Relaxed surfaces of Zr6Ta2C7 (Fm-3m)

Miller indices refer to the conventional cell with roughly a = 9.3 Å. A slab's termination, or an adsorbate's site, needn't be the most stable one. Unless it was free, the lattice is the bulk crystal's, which may come from another functional.

A (100) slab (21 C, 6 Ta and 18 Zr atoms), relaxed in r2SCAN with the first 15 atoms held:
45
Lattice="6.5458 0 0 0 6.5458 0 0 0 26.6159" pbc="T T F"
C 0 0 12.129
C 3.273 0 12.129
Zr 1.605 1.605 12.129
Zr 4.941 1.605 12.129
C 0 3.273 12.129
Zr 1.605 4.941 12.129
Zr 4.941 4.941 12.129
Zr 0 0 14.398
Ta 3.273 0 14.443
C 1.636 1.636 14.443
C 4.909 1.636 14.443
Ta 0 3.273 14.443
C 1.636 4.909 14.443
C 4.909 4.909 14.443
Zr 3.273 3.273 14.487
C 3.273 0 7.546
C 0 3.273 7.546
C 3.273 3.273 7.511
Zr 1.677 1.677 7.592
Zr 4.868 1.677 7.592
Zr 1.677 4.868 7.592
Zr 4.868 4.868 7.592
C 1.636 1.636 9.789
C 4.909 1.636 9.789
Zr 3.273 3.273 9.836
C 1.636 4.909 9.789
C 4.909 4.909 9.789
Zr 0 0 9.862
Ta 3.273 0 9.864
Ta 0 3.273 9.864
Zr 1.668 1.668 16.735
Zr 4.877 1.668 16.735
Zr 1.668 4.877 16.735
Zr 4.877 4.877 16.735
C 3.273 0 16.815
C 0 3.273 16.815
C 3.273 3.273 16.794
Ta 3.273 0 18.877
Ta 0 3.273 18.877
C 1.626 1.626 19.087
C 4.92 1.626 19.087
Zr 3.273 3.273 19.079
C 1.626 4.92 19.087
C 4.92 4.92 19.087
Zr 0 0 19.238
